Relaxed surfaces of Ag2BeSiS4 (Pc)

Miller indices refer to the conventional cell with roughly a = 6.2 Å, b = 6.3 Å, c = 9.9 Å, beta = 129.2°. A slab's termination, or an adsorbate's site, needn't be the most stable one. Unless it was free, the lattice is the bulk crystal's, which may come from another functional.

A (010) slab (8 Ag, 4 Be, 16 S and 4 Si atoms), relaxed in r2SCAN+rVV10:
32
Lattice="6.2273 0 0 0.0022 7.8017 0 0 0 25.1518" pbc="T T F"
S 3.612 6.135 7.052
S 4.147 1.778 7.499
S 1.022 0.212 7.944
Ag 5.925 5.865 7.853
Be 6.07 1.84 8.12
Si 3.188 0.002 8.222
Ag 3.206 3.999 8.343
S 0.657 3.658 8.609
Ag 0.005 0.049 10.318
S 3.699 7.669 10.329
Si 0.047 3.972 10.646
S 4.15 4.196 10.748
S 1.033 5.724 11.331
Be 3.172 5.936 11.386
Ag 3.088 2.039 11.475
S 0.593 2.198 11.707
S 3.708 6.099 13.445
Ag 6.203 5.94 13.677
S 4.145 1.823 13.821
Be 0.058 2.035 13.765
S 1.035 0.295 14.404
Si 3.16 0.071 14.506
S 0.585 3.768 14.823
Ag 3.119 3.95 14.834
S 3.772 7.559 16.543
Ag 0.091 0.098 16.809
Si 0.075 3.903 16.93
Be 2.957 5.741 17.032
S 4.137 4.113 17.208
Ag 2.811 1.964 17.299
S 1.035 5.679 17.653
S 0.498 2.234 18.1

A (011) slab (12 Ag, 6 Be, 24 S and 6 Si atoms), relaxed in r2SCAN+rVV10 with the first 16 atoms held:
48
Lattice="6.2273 0 0 0.0022 9.996 0 0 0 28.2183" pbc="T T F"
Ag 3.075 4.134 12.077
S 0.576 4.073 12.306
Be 0.017 2.065 12.557
S 4.121 1.922 12.747
Be 3.131 7.552 13.168
S 1.009 7.336 13.266
S 4.117 5.792 13.732
Si 0.014 5.528 13.773
S 1.002 1.13 14.152
Si 3.126 1.033 14.4
S 3.69 8.981 14.643
Ag 6.178 8.983 14.937
Ag 3.063 4.557 15.652
S 0.576 4.844 15.718
S 3.689 2.146 16.141
Ag 6.187 2.383 16.13
S 0.464 0.152 7.401
S 4.158 7.824 7.777
Ag 2.861 9.928 7.894
S 0.995 3.45 8.248
Be 6.044 8.451 8.288
S 4.117 1.932 8.624
Si 0.04 1.66 8.862
Be 2.898 3.521 8.919
S 1.012 7.073 9.156
Si 3.134 7.136 9.513
S 3.732 5.1 9.828
Ag 6.218 4.966 10.079
Ag 3.086 0.784 10.746
S 0.552 0.93 10.797
S 3.686 8.291 11.208
Ag 6.222 8.365 11.197
S 0.57 7.979 17.149
Ag 3.076 8.029 17.079
Be 0.002 5.995 17.493
S 4.108 5.786 17.614
S 1.058 1.209 18.044
Be 3.155 1.474 18.125
S 4.166 9.708 18.634
Si 0.079 9.425 18.703
S 0.972 5.145 19.117
Ag 5.998 3.008 19.153
Si 3.126 4.926 19.354
S 3.612 2.86 19.592
Ag 3.011 8.087 20.2
Ag 5.716 6.881 20.637
S 0.706 8.979 20.628
S 3.591 5.853 21.167

A (032) slab (24 Ag, 12 Be, 48 S and 12 Si atoms), relaxed in r2SCAN+rVV10 with the first 42 atoms held:
96
Lattice="6.2273 0 0 0.0065 26.5333 0 0 0 27.2969" pbc="T T F"
S 4.126 16.382 11.126
S 0.58 18.577 11.088
S 1.007 15.346 12.362
S 3.692 13.147 12.45
Ag 3.065 8.613 12.629
Si 3.131 15.204 12.588
S 1.013 21.609 12.632
Be 3.136 21.839 12.575
Ag 3.075 1.972 12.713
S 3.691 6.153 12.666
Ag 6.189 6.388 12.699
S 0.578 8.883 12.747
Ag 6.18 13.094 12.74
Si 0.018 19.739 12.798
S 4.122 20.005 12.806
Be 0.023 26.383 12.803
S 0.576 1.87 12.926
S 4.128 26.208 12.964
S 1.009 25.171 14.199
S 3.695 22.972 14.288
Be 3.131 5.132 14.413
Si 3.133 25.03 14.425
S 1.009 4.901 14.469
S 3.693 15.979 14.504
Ag 6.192 16.213 14.537
Ag 3.067 18.439 14.467
Si 0.014 3.031 14.635
S 4.117 3.297 14.643
Be 0.019 9.676 14.641
Ag 3.077 11.798 14.55
S 0.58 18.709 14.584
Ag 6.182 22.92 14.577
S 4.123 9.5 14.801
S 0.578 11.695 14.763
S 1.005 8.464 16.037
S 3.69 6.265 16.125
Ag 3.063 1.731 16.304
Si 3.129 8.323 16.263
S 1.011 14.727 16.307
Be 3.134 14.957 16.25
S 3.695 25.805 16.341
Ag 6.194 26.039 16.374
S 4.102 23.021 7.361
S 0.429 25.368 7.415
Ag 2.824 25.06 7.857
Be 5.99 23.521 7.951
S 0.957 22.001 8.534
S 3.487 19.851 8.657
S 0.967 1.937 8.813
Si 3.119 21.881 8.893
S 4.079 0.37 8.95
Si 0.005 0.066 9.104
S 4.137 6.361 9.205
S 0.435 8.715 9.26
Ag 5.809 20.117 9.385
Be 2.869 1.896 9.492
Ag 2.831 8.408 9.67
Be 6.026 6.881 9.822
S 0.983 5.374 10.463
S 3.713 3.295 10.661
S 0.943 11.814 10.688
Ag 6.188 22.973 10.737
Si 3.111 5.354 10.775
S 4.084 10.21 10.81
S 3.646 22.837 10.773
Ag 3.082 25.345 10.803
Ag 6.201 3.102 10.867
Ag 3.109 18.702 10.874
S 0.543 25.552 10.892
Si 0.011 9.937 10.971
Be 2.854 11.74 11.312
Be 6.046 16.771 11.606
Ag 6.046 6.382 15.98
S 0.539 2.07 16.422
Si 0.042 12.837 16.545
S 4.128 13.118 16.491
Be 0.014 19.579 16.529
S 4.103 19.388 16.613
S 0.597 21.624 16.611
Ag 3.139 21.741 16.615
Ag 2.975 11.256 17.733
Ag 5.982 16.371 17.655
Be 2.986 24.399 17.656
Ag 5.726 9.921 17.898
S 3.593 16.089 17.952
S 0.979 18.457 17.982
Si 3.134 18.165 18.134
S 3.565 8.881 18.231
S 1.064 24.691 18.191
S 0.656 12.002 18.341
Si 0.129 22.782 18.395
S 4.185 23.071 18.571
Ag 2.981 21.054 19.621
Ag 5.7 19.882 19.804
S 3.621 18.691 20.101
S 0.709 21.922 20.194
